Relaxed point defects in YGd3O6 (Ia-3)

Each is one defect in a periodic cell, named by the atoms that it adds and removes. Nearby atoms may have rearranged, and its site needn't be the most stable one. Unless it was free, the lattice is the bulk crystal's, which may come from another functional.

One Y vacancy (Gd24O48Y7, net moment 1 μB), relaxed in r2SCAN:
79
Lattice="0 0 -10.7531 0 10.7531 0 10.7531 10.7531 -10.7531" pbc="T T T"
O 9.574 12.353 -20.209
O 9.477 17.348 -19.828
Gd 10.383 10.708 -18.879
Y 8.103 13.43 -18.817
Y 8.085 18.797 -18.799
O 9.382 14.947 -17.733
O 9.585 19.867 -17.43
O 9.253 12.025 -17.324
O 7.037 17.441 -17.287
Gd 10.737 13.521 -16.387
Gd 8.105 10.409 -16.131
Gd 8.061 15.798 -16.127
Gd 10.751 18.785 -15.771
Gd 5.465 13.529 -15.674
O 7.05 12.068 -14.938
O 9.112 17.411 -14.931
O 4.218 7.045 -14.785
O 6.607 9.126 -14.814
O 9.535 14.487 -14.807
O 4.131 11.917 -14.621
O 9.459 9.54 -14.486
O 6.668 14.913 -14.478
Gd 5.009 5.378 -13.396
Y 2.688 8.017 -13.387
Gd 5.756 10.735 -13.419
Y 8.086 13.425 -13.391
Gd 10.424 16.119 -13.432
Y 8.083 18.799 -13.421
O 4.09 9.549 -12.415
O 9.435 11.915 -12.391
O 6.708 17.282 -12.38
O 6.584 12.384 -12.052
O 4.177 14.43 -12.109
O 1.656 12.04 -11.964
O 9.123 14.818 -11.955
O 9.598 17.765 -12.037
O 3.735 6.657 -11.935
O 7.026 9.43 -11.93
Gd 5.398 8.008 -11.106
Gd 2.721 10.425 -10.767
Gd 2.656 4.996 -10.691
Gd 8.057 11.104 -10.741
Gd 8.122 16.458 -10.71
Gd 0.04 8.042 -10.377
Gd 5.355 13.479 -10.382
O 3.984 11.89 -9.722
O 0.933 3.993 -9.603
O 1.691 6.739 -9.528
O 9.147 9.459 -9.539
O 7.119 14.817 -9.515
O 6.614 7.023 -9.446
O 4.246 9.05 -9.449
O 4.252 4.41 -9.344
O 1.35 9.612 -9.078
O 6.732 11.927 -9.061
Gd 5.052 10.663 -8.21
Y 2.708 8.051 -8.052
Gd 5.721 16.128 -8.088
Gd 0.368 5.349 -8.01
O 2.758 12.428 -7.211
O 4.11 6.61 -6.985
O 6.709 9.57 -7.015
O 1.523 11.932 -7.037
O 1.251 7.115 -6.651
O 6.491 14.396 -6.676
O 3.815 9.563 -6.571
O 1.391 4.248 -6.284
Gd 5.409 8.075 -5.705
Gd 2.693 5.74 -5.364
Gd 2.685 10.948 -5.209
O 3.778 4.073 -4.187
O 1.196 1.555 -4.098
O 1.634 9.403 -4.137
O 1.307 6.576 -3.711
Y 2.684 2.695 -2.694
Gd 0.322 10.728 -2.64
O 1.31 4.132 -1.735
O 1.189 9.103 -1.284
Gd 0.021 2.704 -0.33
